Relaxed point defects in BiAl2S4 (P4/nnc)

Each is one defect in a periodic cell, named by the atoms that it adds and removes. Nearby atoms may have rearranged, and its site needn't be the most stable one. Unless it was free, the lattice is the bulk crystal's, which may come from another functional.

Al in place of one S atom (Al17Bi8S31, charge -3), loosely relaxed in r2SCAN:
56
Lattice="7.6211 7.6211 0 -7.6211 7.6211 0 0 0 11.9434" pbc="T T T"
Al 0.369 3.836 0.045
Al -3.839 7.511 0.029
Al 3.816 7.756 0.032
Al -0.129 11.449 0.043
Al 2.016 2.673 1.528
S -1.045 5 1.458
S -4.914 6.192 1.498
S 2.61 6.491 1.466
S -2.622 8.736 1.492
S 4.921 8.997 1.514
S 1.132 10.216 1.476
S -1.376 12.523 1.515
Bi -0.03 7.577 1.584
Bi 0.398 0.508 1.698
Al 0.122 3.678 2.943
Al -3.85 7.52 2.964
Al 3.831 7.688 2.953
Al -0.131 11.393 2.953
Bi 3.483 3.713 4.076
S 4.929 6.376 4.417
Bi 3.767 11.386 4.365
S -1.286 2.664 4.515
S 1.128 5.093 4.539
S -2.602 6.34 4.466
S -5.014 8.683 4.534
S 2.596 8.832 4.5
S -1.299 10.179 4.462
S 1.138 12.556 4.467
Al 3.813 7.573 5.94
Al -0.102 11.377 5.936
Al -0.071 3.851 5.976
Al -3.742 7.544 5.99
Bi 3.74 3.769 7.443
S 4.981 8.824 7.444
S -1.281 12.587 7.441
S 1.143 2.644 7.454
S -1.3 5.012 7.475
S -4.974 6.349 7.466
S 2.655 6.391 7.473
S -2.595 8.779 7.475
S 1.145 10.237 7.467
Bi 3.746 11.373 7.544
Al -0.016 3.871 8.957
Al -3.76 7.549 8.958
Al 3.809 7.627 8.975
Al -0.071 11.45 8.972
S 1.207 5.192 10.305
Bi -0.029 7.654 10.357
S -4.961 8.736 10.428
S 2.569 8.856 10.42
S -1.272 10.234 10.444
Bi 0.024 0.122 10.503
S -1.063 2.677 10.524
S -2.564 6.366 10.464
S 5.042 6.543 10.506
S 1.098 12.64 10.478

Al in place of one S atom (Al17Bi8S31, charge +2, atomic moments summing to 0.5 μB), loosely relaxed in r2SCAN:
56
Lattice="7.6211 7.6211 0 -7.6211 7.6211 0 0 0 11.9434" pbc="T T T"
Al -0.023 11.469 -0.001
Al -3.979 7.502 0.05
S 2.554 6.522 1.439
S 1.258 10.259 1.447
S -5.038 6.117 1.472
Bi 0.219 7.73 1.492
S 5.106 8.799 1.498
S -1.229 12.582 1.532
S -1.094 5.069 1.611
Bi -7.544 7.575 1.563
S -3.267 9.017 1.61
Al -5.442 9.75 2.303
Al 0.27 3.855 2.964
Al -3.975 7.346 3.042
Al 3.85 7.639 2.971
Al 0.022 11.395 3
S -1.06 2.631 4.371
S 4.997 6.332 4.445
Bi 3.888 11.342 4.374
Bi 3.842 3.913 4.502
S 1.289 5.134 4.545
S -2.593 6.375 4.466
S -5.227 8.632 4.475
S 2.66 8.813 4.472
S -1.23 10.212 4.466
S 1.29 12.524 4.492
Al 0.045 3.83 5.926
Al -3.789 7.535 5.983
Al 3.812 7.56 5.968
Al 0.017 11.365 5.97
S 1.24 2.624 7.441
S -1.24 5.003 7.368
S 5.083 8.765 7.388
S -1.223 12.609 7.417
S -4.938 6.289 7.475
S 2.652 6.367 7.501
S -2.629 8.785 7.459
S 1.22 10.212 7.495
Bi 3.886 11.325 7.492
Bi -3.788 11.423 7.611
Al -0.037 3.803 8.861
Al -3.761 7.509 8.942
Al 3.897 7.61 8.923
Al -0.015 11.454 8.927
S -1.424 2.718 10.304
Bi 0.206 7.804 10.278
S 0.973 5.103 10.435
S -5.011 8.684 10.412
S 2.7 8.888 10.398
S 1.128 12.732 10.432
Bi -0.019 15.216 10.383
S 5.042 6.408 10.463
S -1.189 10.243 10.454
S -2.479 6.429 10.622
Al -0.98 4.589 11.41
Al 3.885 7.688 11.911

Al in place of one S atom (Al17Bi8S31, charge -2, atomic moments summing to 0.6 μB), loosely relaxed in r2SCAN:
56
Lattice="7.6211 7.6211 0 -7.6211 7.6211 0 0 0 11.9434" pbc="T T T"
Al -0.135 11.385 0.046
Al 3.87 7.637 0.053
Al 1.832 2.461 1.493
S -0.921 4.889 1.455
S -5.018 6.282 1.475
S 2.763 6.361 1.509
Bi -0.185 7.594 1.528
S 5.076 8.897 1.496
S -3.54 9.308 1.5
S 1.133 10.151 1.469
S -1.445 12.371 1.523
Bi -7.446 7.764 1.554
Al 3.936 7.595 2.942
Al -0.127 11.314 2.947
Al 0.367 3.862 3.041
Al -4.084 7.662 3.007
Bi -3.756 3.77 4.326
S -2.676 6.475 4.343
Bi 3.662 3.839 4.393
S 1.179 12.48 4.429
S -1.135 2.742 4.457
S 5.04 6.34 4.486
S 2.75 8.835 4.461
S -1.315 10.162 4.505
S 1.237 5.237 4.659
S -5.157 8.772 4.653
Al -0.044 11.346 5.942
Al -0.018 3.922 5.988
Al -3.796 7.57 5.969
Al 3.898 7.596 5.964
S 1.187 2.682 7.44
S -1.232 12.569 7.439
S -1.292 5.045 7.477
S -4.95 6.308 7.456
S 2.701 6.414 7.47
S -2.625 8.793 7.458
S 5.058 8.825 7.471
S 1.196 10.208 7.468
Bi 3.802 11.369 7.513
Bi 3.785 3.799 7.569
Al -0.007 3.874 8.937
Al -3.775 7.544 8.946
Al 3.848 7.635 8.987
Al -0.032 11.409 8.969
S 1.265 5.17 10.257
S -5.078 8.765 10.299
Bi -0.034 0.04 10.389
Bi 0.016 7.659 10.384
S -1.265 10.197 10.419
S -1.064 2.658 10.475
S 5.049 6.448 10.468
S 2.629 8.818 10.476
S 1.095 12.614 10.495
S -2.609 6.478 10.558
Al 0.428 3.805 11.873
Al -3.995 7.649 11.929

S in place of one Bi atom (Al16Bi7S33, charge -1), loosely relaxed in r2SCAN:
56
Lattice="7.6211 7.6211 0 -7.6211 7.6211 0 0 0 11.9434" pbc="T T T"
Al 0.217 3.866 0.073
Al -0.206 11.372 0.067
S -7.56 7.606 1.182
S -5.35 6.633 1.38
S 5.325 8.626 1.388
S -1.141 5.038 1.481
S 2.63 6.507 1.498
S -2.643 8.733 1.496
S 1.153 10.2 1.472
S 1.572 2.97 1.564
Bi 0.009 7.617 1.58
S -1.553 12.274 1.557
Al 4.03 7.565 2.931
Al -4.044 7.704 2.938
Al 0.147 3.899 2.97
Al -0.143 11.329 2.963
Bi 3.817 11.421 4.345
S -1.162 2.712 4.434
Bi 3.814 3.817 4.4
S -2.809 6.433 4.375
S 2.792 8.811 4.393
S 1.173 12.513 4.423
S 5.104 6.348 4.5
S -5.112 8.904 4.516
S 1.257 5.106 4.553
S -1.254 10.129 4.55
Al -3.902 7.634 5.943
Al 3.902 7.603 5.944
Al 0.011 3.867 5.968
Al -0.006 11.369 5.961
S 2.672 6.419 7.431
S -2.667 8.816 7.427
S 1.215 2.655 7.455
Bi -3.807 3.806 7.509
S -1.23 5.007 7.487
S -5.029 6.379 7.465
S 5.033 8.854 7.468
S 1.236 10.227 7.478
Bi -3.804 11.433 7.52
S -1.205 12.585 7.454
Al -3.831 7.616 8.942
Al 3.829 7.624 8.947
Al 0.026 3.83 8.979
Al -0.016 11.4 8.974
S 1.247 5.094 10.399
S 5.045 6.39 10.401
Bi 0.002 7.616 10.379
S -5.054 8.855 10.387
S -1.24 10.143 10.398
S -2.635 6.447 10.467
S 2.626 8.795 10.462
S 1.07 12.602 10.54
S -1.054 2.628 10.55
Bi 0.002 15.234 10.551
Al 3.883 7.587 11.921
Al -3.888 7.678 11.907

S in place of one Bi atom (Al16Bi7S33, charge -3), relaxed in r2SCAN:
56
Lattice="7.6211 7.6211 0 -7.6211 7.6211 0 0 0 11.9434" pbc="T T T"
Al 0.189 3.822 0.05
Al -3.797 7.427 0.05
Al 3.8 7.806 0.046
Al -0.185 11.421 0.05
S -7.611 7.623 0.853
S 1.54 2.905 1.545
S -1.121 5.028 1.477
S -4.71 6.077 1.548
S 2.586 6.5 1.472
S -2.591 8.745 1.469
S 4.725 9.151 1.539
S 1.124 10.211 1.474
S -1.529 12.343 1.546
Bi 0.001 7.621 1.562
Al 0.137 3.849 2.941
Al -3.763 7.486 2.937
Al 3.769 7.757 2.934
Al -0.134 11.388 2.94
Bi -3.808 3.814 4.332
Bi 3.807 3.809 4.332
S -1.171 2.68 4.435
S 4.93 6.444 4.428
S -4.932 8.791 4.431
S 1.173 12.557 4.434
S 1.251 5.054 4.531
S -2.563 6.371 4.528
S 2.573 8.878 4.527
S -1.253 10.186 4.531
Al 0.005 3.838 5.957
Al -3.777 7.617 5.957
Al 3.78 7.624 5.955
Al -0.003 11.398 5.956
S 1.216 2.653 7.46
Bi -3.807 3.807 7.508
Bi 3.81 3.812 7.51
S -1.218 5.006 7.453
S -4.955 6.403 7.466
S 2.616 6.402 7.456
S -2.616 8.845 7.455
S 4.964 8.834 7.462
S 1.223 10.231 7.451
S -1.215 12.581 7.463
Al 0.015 3.861 8.981
Al -3.753 7.608 8.987
Al 3.759 7.635 8.986
Al -0.011 11.373 8.982
S 1.261 5.089 10.407
S -2.528 6.355 10.409
Bi 0.002 7.621 10.372
S 2.537 8.887 10.409
S -1.26 10.153 10.411
S -1.124 2.711 10.494
S 4.909 6.489 10.494
Bi -7.616 7.619 10.484
S -4.906 8.744 10.499
S 1.127 12.528 10.491

S in place of one Bi atom (Al16Bi7S33, charge -2, atomic moments summing to 0.6 μB), loosely relaxed in r2SCAN:
56
Lattice="7.6211 7.6211 0 -7.6211 7.6211 0 0 0 11.9434" pbc="T T T"
Al -3.82 7.531 0.018
Al 3.828 7.724 0.03
Al 0.196 3.839 0.071
Al -0.188 11.404 0.062
S -7.577 7.608 0.904
S -1.149 5.033 1.479
S -4.984 6.323 1.479
S 2.59 6.495 1.479
S -2.591 8.75 1.474
S 4.969 8.941 1.492
S 1.15 10.209 1.473
S 1.537 2.935 1.57
Bi 0.006 7.619 1.563
S -1.529 12.313 1.557
Al -3.863 7.575 2.934
Al 3.858 7.681 2.937
Al 0.124 3.88 2.964
Al -0.13 11.359 2.955
Bi 3.81 11.425 4.34
S -1.175 2.695 4.445
Bi 3.805 3.815 4.371
S 1.175 12.539 4.436
S 1.246 5.082 4.548
S -2.653 6.388 4.465
S 4.988 6.405 4.459
S -4.993 8.838 4.464
S 2.645 8.851 4.481
S -1.255 10.162 4.541
Al -3.817 7.624 5.949
Al 0.004 3.85 5.968
Al 3.819 7.612 5.954
Al -0.006 11.386 5.96
S -2.63 8.832 7.447
S 1.213 2.646 7.46
S -1.229 4.997 7.48
S -4.982 6.395 7.462
S 2.64 6.405 7.46
S 4.991 8.841 7.463
S 1.225 10.228 7.466
Bi -3.81 11.43 7.5
Bi 3.808 11.426 7.508
S -1.213 12.586 7.46
Al 0.023 3.837 8.984
Al -3.782 7.608 8.964
Al 3.795 7.63 8.973
Al -0.016 11.389 8.976
S 1.249 5.084 10.411
S -2.566 6.394 10.429
Bi -7.606 7.615 10.421
Bi 0.006 7.619 10.376
S 2.575 8.849 10.431
S -1.244 10.153 10.41
S -1.072 2.638 10.524
S 4.998 6.475 10.468
S -4.982 8.775 10.453
S 1.089 12.588 10.508

S in place of one Al atom (Al15Bi8S33, charge +1), loosely relaxed in r2SCAN:
56
Lattice="7.6211 7.6211 0 -7.6211 7.6211 0 0 0 11.9434" pbc="T T T"
Al 0.048 3.77 0.004
Al 0.015 11.41 0.007
S -5.07 6.035 1.242
S 1.209 2.532 1.505
S -1.129 5.011 1.498
S 2.602 6.469 1.515
S 5.092 8.8 1.478
S 1.163 10.182 1.521
S -1.212 12.617 1.489
Bi 0.043 15.134 1.512
Bi 0.124 7.525 1.611
S -2.87 8.587 1.63
Al 0.027 3.76 2.994
S -4.082 7.566 2.984
Al 3.874 7.669 2.995
Al -0.017 11.42 3.002
S -2.795 6.632 4.355
Bi 3.761 11.335 4.377
S -1.225 2.619 4.494
Bi 3.834 3.896 4.456
S 1.208 5.013 4.475
S 5.059 6.487 4.494
S 2.648 8.882 4.488
S -1.243 10.248 4.499
S 1.228 12.606 4.479
S -5.047 9.118 4.726
Al 0.009 3.806 5.973
Al 3.861 7.659 5.997
Al -0.008 11.434 5.981
Al -3.867 7.793 6.067
S -1.237 5.012 7.432
S 1.226 2.652 7.486
Bi -3.825 3.824 7.548
S -4.98 6.436 7.466
S 2.636 6.44 7.46
S -2.578 8.887 7.524
S 5.004 8.889 7.499
S 1.209 10.227 7.457
S -1.218 12.621 7.486
Bi 3.81 3.883 7.581
Al -0.017 3.833 8.957
Al -3.772 7.622 8.97
Al 3.803 7.656 8.973
Al -0.033 11.376 8.96
Bi -0.013 15.218 10.326
S 1.208 5.019 10.45
S -2.544 6.382 10.417
S 5.015 6.44 10.449
Bi 0.036 7.6 10.412
S 1.16 12.616 10.419
S -1.162 2.578 10.454
S -5.032 8.751 10.472
S 2.582 8.837 10.473
S -1.193 10.162 10.501
Al -3.913 7.395 11.868
Al 3.831 7.659 11.935

S in place of one Al atom (Al15Bi8S33, charge +3), loosely relaxed in r2SCAN:
56
Lattice="7.6211 7.6211 0 -7.6211 7.6211 0 0 0 11.9434" pbc="T T T"
Al 0.034 3.893 0.026
S -1.514 8.302 0.6
S 1.179 2.549 1.462
S 2.503 6.444 1.538
S 5.002 8.795 1.488
S 1.156 10.112 1.514
S -1.195 12.622 1.493
Bi 7.443 7.649 1.579
S -1.105 5.069 1.661
S -4.699 6.567 1.726
Bi 0.175 7.376 2.426
Al 0.037 3.673 3.034
Al 3.817 7.601 3.002
Al 0.006 11.391 2.956
S -3.73 7.774 3.087
S -2.696 6.542 4.444
S -5.107 8.627 4.384
Bi 3.734 11.282 4.37
S 1.267 12.556 4.438
S -1.179 2.528 4.536
Bi 3.871 3.932 4.452
S 1.197 5.003 4.477
S 4.993 6.384 4.503
S 2.607 8.814 4.501
S -1.252 10.237 4.473
Al -0.005 3.792 6.002
Al 3.807 7.608 6.042
Al 0.001 11.44 5.959
Al -3.942 7.595 6.087
S -1.26 5.023 7.397
S -5.195 6.382 7.445
S -1.183 12.737 7.381
S 1.261 2.702 7.526
S 2.586 6.387 7.477
S -2.73 8.797 7.507
S 4.936 8.873 7.519
S 1.196 10.263 7.475
Bi 3.763 11.41 7.531
Bi 3.857 3.895 7.585
Al 0.039 11.597 8.911
Al -0.031 3.912 8.979
Al -3.985 7.55 8.956
Al 3.686 7.672 8.999
S -2.701 6.122 10.179
Bi -0.391 7.761 10.153
S -1.288 10.408 10.275
Bi 7.569 7.659 10.433
S -1.168 2.661 10.496
S 1.043 5.252 10.477
S 4.957 6.528 10.491
S 2.37 8.815 10.456
S 1.187 12.689 10.541
S -4.921 8.707 10.643
Al -3.521 7.386 11.833
Al 3.656 7.701 11.911
Al -0.037 11.36 11.933

S in place of one Al atom (Al15Bi8S33, charge -1), loosely relaxed in r2SCAN:
56
Lattice="7.6211 7.6211 0 -7.6211 7.6211 0 0 0 11.9434" pbc="T T T"
Al -0.161 11.421 0.041
S 1.157 2.596 1.406
S -1.241 5.026 1.466
S 2.567 6.472 1.467
S 4.959 8.892 1.464
S 1.105 10.222 1.489
Bi 7.489 7.709 1.624
Bi -0.265 7.75 1.584
S -1.249 12.679 1.573
S -5.204 6.549 1.746
S -2.527 9.094 1.69
Al 0.003 3.818 2.916
Al 3.753 7.656 2.945
Al -3.758 7.819 2.971
Al -0.03 11.432 3.026
S -1.181 2.574 4.399
Bi -3.777 3.867 4.385
S 1.271 4.945 4.415
S 4.983 6.465 4.438
Bi -3.737 11.437 4.377
S -2.632 6.482 4.458
S -4.993 8.936 4.535
S 2.631 8.91 4.477
S 1.253 12.63 4.484
S -1.169 10.277 4.603
Al 0.095 3.695 5.885
Al 3.82 7.669 5.946
Al -3.808 7.666 5.981
Al 0.056 11.499 6.032
S -1.145 4.954 7.264
S 2.642 6.454 7.449
S 5.035 8.858 7.434
S 1.291 2.636 7.498
Bi -3.718 3.848 7.509
Bi 3.829 3.889 7.522
S -4.969 6.392 7.456
S -2.671 8.893 7.508
S 1.252 10.307 7.521
S -1.195 12.695 7.486
Al -0.006 3.89 8.903
Al -3.653 7.465 8.961
Al 3.824 7.69 8.955
Al -0.065 11.429 8.985
S -2.229 6.153 9.99
S -1.151 2.61 10.377
S 1.193 5.076 10.419
S 5.029 6.477 10.449
Bi -0.066 7.648 10.359
S 2.639 8.895 10.429
S -1.306 10.224 10.442
Bi 0.023 15.192 10.421
S 1.059 12.634 10.515
S -4.767 8.2 10.844
Al -0.041 3.863 11.887
S -4.03 6.544 11.913
Al 3.76 7.659 11.929

S in place of one Al atom (Al15Bi8S33, charge -3), loosely relaxed in r2SCAN:
56
Lattice="7.6211 7.6211 0 -7.6211 7.6211 0 0 0 11.9434" pbc="T T T"
Al 0.02 3.819 0.047
Al -3.87 7.597 0.092
Al 3.76 7.629 0.051
S -5.221 6.273 1.249
S -2.593 8.872 1.365
S -1.204 12.691 1.419
S 1.219 2.618 1.523
S -1.198 5.017 1.511
S 2.576 6.378 1.476
Bi -7.441 7.544 1.529
S 4.934 8.835 1.525
S 1.133 10.23 1.46
Bi -0.289 7.731 1.587
Al -0.06 11.463 2.935
Al 0.002 3.817 3.01
Al 3.744 7.576 2.983
S -3.365 6.236 3.831
Bi 3.714 11.341 4.341
S -1.25 10.28 4.431
Bi -3.92 11.27 4.421
S 1.176 12.632 4.421
S -1.246 2.662 4.499
S 1.224 4.977 4.522
S 5.027 6.489 4.48
S 2.41 8.641 4.474
S -5.014 8.988 4.618
S -1.701 6.91 4.884
Al -3.598 7.733 5.782
Al 3.741 7.593 5.935
Al -0.057 11.469 5.901
Al -0.013 3.806 6.005
S -4.826 6.456 7.31
S 4.908 8.849 7.445
S 1.185 10.284 7.38
S -1.265 12.647 7.411
S 1.193 2.624 7.519
Bi -3.846 3.882 7.458
S -1.235 4.954 7.527
S 2.565 6.421 7.487
S -2.641 8.978 7.534
Bi 3.777 3.818 7.569
Al -3.811 7.66 8.936
Al -0.05 11.434 8.875
Al -0.019 3.79 9.012
Al 3.748 7.651 8.963
S 1.147 12.666 10.324
Bi -0.005 0.022 10.368
S -2.632 6.45 10.444
S 4.99 6.486 10.447
Bi -0.084 7.633 10.362
S -5.068 8.791 10.443
S -1.186 10.244 10.408
S -1.192 2.589 10.517
S 1.153 5.05 10.474
S 2.539 8.814 10.472
Al 0.014 11.475 11.889

S in place of one Al atom (Al15Bi8S33, charge -5), loosely relaxed in r2SCAN:
56
Lattice="7.6211 7.6211 0 -7.6211 7.6211 0 0 0 11.9434" pbc="T T T"
Al 3.847 7.597 0.003
Al 0.059 11.371 0.054
S -1.274 5.018 1.376
S 1.192 2.719 1.524
S 2.661 6.36 1.469
Bi -7.233 7.553 1.466
S 5.02 8.788 1.517
S -1.108 12.635 1.509
Bi -0.171 7.611 1.562
S -2.519 8.72 1.594
S 1.177 10.141 1.58
S -4.726 5.627 2.102
Al -0.075 3.896 2.918
Al -3.636 7.351 2.909
Al 3.799 7.594 2.95
Al -0.012 11.417 3.029
Bi -3.937 4.007 4.261
S -1.302 2.694 4.378
S 1.16 5.045 4.422
S -4.894 8.673 4.369
S 2.604 8.825 4.447
Bi -3.875 11.314 4.355
S 4.91 6.356 4.512
S -1.273 10.231 4.483
S -2.424 6.346 4.606
S 1.072 12.576 4.658
Al -0.116 3.881 5.863
Al -3.694 7.625 5.962
Al 3.731 7.622 5.974
Al -0.114 11.319 6.081
S 1.094 2.641 7.273
S -2.389 8.896 7.276
S -1.256 4.987 7.458
S 2.552 6.444 7.48
S 4.921 8.862 7.451
S 1.19 10.165 7.51
Bi -3.845 3.915 7.557
S -4.863 6.572 7.574
S -1.248 12.533 7.585
Bi -3.897 11.267 7.66
Al -0.002 3.765 8.908
Al 3.756 7.638 8.992
Al -3.592 7.936 9.009
Al -0.017 11.316 9.032
S -4.549 9.746 9.783
S -2.499 6.518 10.298
S -1.113 2.537 10.424
S 1.149 5.044 10.382
S 4.899 6.337 10.401
Bi -7.433 7.544 10.442
Bi -0.137 7.597 10.372
S 1.238 12.496 10.448
S 2.687 8.89 10.506
S -1.212 10.187 10.561
S -5.267 7.772 11.793
Al 0.018 3.812 11.9

S in place of one Al atom (Al15Bi8S33, charge +2, atomic moments summing to 0.7 μB), loosely relaxed in r2SCAN:
56
Lattice="7.6211 7.6211 0 -7.6211 7.6211 0 0 0 11.9434" pbc="T T T"
Al -0.001 11.405 0.038
S -5.056 6.182 1.372
S 1.191 2.531 1.484
S -1.126 5.027 1.472
S 2.603 6.447 1.504
S 5.042 8.829 1.472
S 1.184 10.197 1.539
S -1.217 12.616 1.52
Bi 0.165 7.521 1.584
Bi 7.531 7.603 1.55
S -2.871 8.694 1.657
Al 0.015 3.771 2.971
S -4.013 7.63 2.996
Al 3.854 7.654 2.991
Al -0.008 11.421 3.023
S -2.772 6.634 4.308
Bi 3.873 3.931 4.404
S 1.218 5.002 4.449
Bi 3.742 11.278 4.403
S -1.222 2.61 4.468
S 5.051 6.455 4.483
S 2.633 8.848 4.501
S -1.241 10.252 4.52
S 1.237 12.597 4.506
S -5.045 9.02 4.645
Al 0.003 3.809 5.944
Al 3.858 7.629 6.006
Al 0.002 11.429 6.014
Al -3.854 7.724 6.076
S 1.235 2.626 7.422
S -1.23 5.007 7.418
S -4.984 6.407 7.473
S 2.635 6.405 7.456
S -2.584 8.853 7.508
S 5.01 8.859 7.494
S 1.218 10.223 7.493
S -1.213 12.614 7.515
Bi 3.825 3.862 7.551
Bi 3.812 11.405 7.551
Al 0.002 3.816 8.921
Al -3.786 7.611 8.977
Al 3.802 7.627 8.967
Al -0.007 11.386 9
Bi 7.573 7.61 10.335
S -1.169 2.586 10.424
S 1.221 5.009 10.415
Bi 0.048 7.6 10.406
S -2.572 6.401 10.462
S 5.013 6.422 10.456
S -5.046 8.783 10.458
S 2.577 8.827 10.454
S -1.187 10.16 10.517
S 1.176 12.636 10.491
Al 0.046 3.783 11.915
Al -3.905 7.495 11.871
Al 3.815 7.649 11.917

S in place of one Al atom (Al15Bi8S33, charge -2, atomic moments summing to 0.7 μB), loosely relaxed in r2SCAN:
56
Lattice="7.6211 7.6211 0 -7.6211 7.6211 0 0 0 11.9434" pbc="T T T"
Al -0.037 3.845 0.031
Al 3.785 7.62 0.048
Al -3.805 7.663 0.074
S -5.135 6.354 1.315
S -2.548 8.915 1.376
S 1.198 2.641 1.487
S -1.242 5.022 1.527
S 2.609 6.366 1.48
Bi -0.257 7.736 1.542
S 4.969 8.828 1.528
S 1.133 10.214 1.451
S -1.185 12.696 1.454
Bi -7.439 7.591 1.586
Al -0.071 11.417 2.941
Al -0.004 3.826 2.995
Al 3.798 7.541 2.974
S -3.621 6.214 3.876
Bi 3.714 11.154 4.298
Bi -3.919 11.291 4.424
S 1.206 12.532 4.425
S -1.21 2.612 4.481
S 1.204 4.998 4.511
S 5.068 6.478 4.489
S 2.473 8.65 4.485
S -1.263 10.246 4.453
S -5.095 9.034 4.609
S -1.925 6.923 4.699
Al -3.737 7.791 5.821
Al -0.047 11.418 5.928
Al 0.01 3.774 5.988
Al 3.811 7.58 5.961
S -4.874 6.443 7.334
Bi -3.84 3.844 7.45
S 1.194 10.253 7.42
S -1.229 12.649 7.413
S 1.203 2.645 7.537
S -1.249 4.969 7.455
S 2.607 6.422 7.492
S -2.649 8.948 7.509
S 4.953 8.854 7.459
Bi 3.799 3.831 7.57
Al -3.82 7.65 8.937
Al -0.018 11.458 8.9
Al -0.041 3.829 8.99
Al 3.783 7.655 8.979
Bi -0.068 7.657 10.331
Bi 0.016 0.038 10.393
S -2.613 6.464 10.438
S -5.046 8.812 10.446
S -1.195 10.267 10.398
S 1.168 12.678 10.377
S -1.213 2.607 10.486
S 1.116 5.08 10.469
S 5.025 6.482 10.454
S 2.564 8.814 10.48
Al -0.012 11.471 11.902

S in place of one Al atom (Al15Bi8S33, charge -4, atomic moments summing to 0.6 μB), loosely relaxed in r2SCAN:
56
Lattice="7.6211 7.6211 0 -7.6211 7.6211 0 0 0 11.9434" pbc="T T T"
Al 0.036 3.808 0.064
Al -3.87 7.597 0.087
Al 3.76 7.604 0.051
S -5.186 6.259 1.264
S -2.603 8.911 1.336
S -1.222 12.692 1.395
S -1.197 5.007 1.502
S 2.568 6.376 1.486
S 4.947 8.806 1.51
S 1.106 10.224 1.452
S 1.237 2.631 1.552
Bi -7.393 7.544 1.555
Bi -0.307 7.746 1.554
Al -0.079 11.487 2.917
Al -0.009 3.826 3.023
Al 3.749 7.58 2.982
S -3.3 6.28 3.786
Bi 3.647 11.392 4.182
S -1.243 10.292 4.424
Bi -3.93 11.266 4.433
S 1.149 12.675 4.388
S -1.271 2.695 4.497
S 1.221 4.977 4.539
S 5.023 6.494 4.488
S 2.417 8.652 4.457
S -5.03 8.972 4.629
S -1.686 6.901 4.96
Al -3.61 7.701 5.782
Al 3.742 7.623 5.933
Al -0.03 11.476 5.888
Al -0.046 3.823 6.017
S -4.828 6.441 7.319
S 1.204 10.294 7.365
S -1.258 12.632 7.404
S 1.189 2.625 7.511
S 2.554 6.436 7.473
S 4.926 8.83 7.466
S -2.666 8.98 7.539
Bi 3.772 3.823 7.563
Bi -3.789 3.88 7.572
S -1.2 4.976 7.586
Al -3.835 7.654 8.934
Al -0.025 11.424 8.859
Al 0.005 3.782 9.034
Al 3.745 7.64 8.961
S 1.138 12.662 10.331
S 4.963 6.446 10.44
S -2.632 6.457 10.44
Bi -0.083 7.617 10.38
Bi 7.582 7.607 10.352
S -5.092 8.766 10.448
S -1.178 10.231 10.383
S -1.168 2.582 10.532
S 1.177 5.04 10.497
S 2.54 8.796 10.478
Al -0.01 11.47 11.88

One Bi vacancy (Al32Bi15S64, charge -3), relaxed in r2SCAN:
111
Lattice="-15.2422 0 0 0 -15.2422 0 -7.6211 -7.6211 11.9434" pbc="T T T"
Al -3.756 -15.183 0.049
Al -15.181 -11.49 0.048
Al -7.633 -11.438 0.002
Al -11.438 -7.609 0.004
Al -3.806 -7.634 0.003
Al -7.608 -3.806 0.003
Al -0.058 -3.753 0.046
Al -11.492 -0.058 0.045
S -10.209 -14.063 1.493
S -2.643 -13.968 1.521
S -13.966 -12.601 1.524
S -6.454 -12.648 1.494
S -8.815 -10.204 1.488
S -1.179 -10.206 1.494
S -12.647 -8.788 1.496
S -5.038 -8.814 1.491
S -2.594 -6.452 1.492
S -10.202 -6.428 1.49
S -14.064 -5.035 1.497
S -6.427 -5.039 1.491
S -8.79 -2.595 1.492
S -1.273 -2.637 1.518
S -12.605 -1.273 1.52
S -5.038 -1.18 1.498
Bi -7.624 -15.243 1.577
Bi -15.243 -7.621 1.578
Bi -7.622 -7.62 1.571
Al -11.467 -15.29 2.936
Al -3.777 -15.193 2.938
Al -15.191 -11.462 2.938
Al -15.29 -3.77 2.936
Al -7.637 -11.434 2.99
Al -11.433 -7.605 2.992
Al -3.804 -7.637 2.99
Al -7.604 -3.803 2.991
Bi -11.484 -11.471 4.381
Bi -3.766 -11.483 4.383
Bi -11.468 -3.751 4.377
Bi -3.752 -3.767 4.38
S -14.023 -17.877 4.484
S -6.388 -17.854 4.473
S -17.879 -16.455 4.486
S -10.253 -16.461 4.498
S -12.603 -14.024 4.484
S -4.987 -14.016 4.499
S -16.455 -12.601 4.485
S -8.849 -12.63 4.471
S -14.017 -10.25 4.501
S -6.41 -10.256 4.472
S -17.85 -8.848 4.473
S -10.252 -8.828 4.475
S -12.623 -6.388 4.474
S -4.983 -6.41 4.47
S -16.461 -4.984 4.497
S -8.828 -4.985 4.472
Al -3.815 -15.251 5.978
Al -11.424 -15.227 5.977
Al -15.251 -11.424 5.978
Al -7.634 -11.438 5.961
Al -11.43 -7.6 5.964
Al -3.803 -7.635 5.961
Al -15.225 -3.814 5.976
Al -7.6 -3.807 5.962
Bi -19.08 -19.071 7.529
Bi -11.406 -19.085 7.534
S -16.441 -17.864 7.468
S -8.836 -17.886 7.452
S -5.008 -16.462 7.473
S -12.613 -16.444 7.468
S -17.864 -14.038 7.471
S -10.231 -14.018 7.473
S -14.036 -12.617 7.471
S -6.399 -12.598 7.457
Bi -19.07 -11.403 7.527
Bi -11.4 -11.409 7.528
S -8.855 -10.262 7.453
S -16.462 -10.232 7.472
S -4.979 -8.855 7.455
S -12.592 -8.838 7.456
S -17.882 -6.4 7.452
S -10.253 -6.384 7.461
S -14.017 -5.008 7.473
S -6.381 -4.982 7.458
Al -15.236 -19.058 8.955
Al -7.627 -19.07 8.988
Al -19.057 -15.246 8.957
Al -11.424 -15.237 8.955
Al -15.246 -11.426 8.956
Al -7.615 -11.415 8.987
Al -19.066 -7.613 8.985
Al -11.408 -7.628 8.991
S -12.662 -21.674 10.449
S -16.429 -20.272 10.446
S -10.212 -16.429 10.449
Bi -15.242 -15.244 10.379
Bi -7.622 -15.244 10.379
S -20.272 -14.056 10.448
S -14.055 -10.213 10.449
Bi -15.243 -7.621 10.379
Bi -7.617 -7.615 10.418
S -20.243 -21.686 10.463
S -8.794 -20.246 10.469
S -21.671 -17.824 10.45
S -14.063 -17.832 10.459
S -17.832 -16.421 10.461
S -12.654 -14.064 10.457
S -16.421 -12.654 10.459
S -8.812 -12.663 10.45
S -21.69 -10.239 10.466
S -17.824 -8.813 10.45
S -10.236 -8.794 10.475
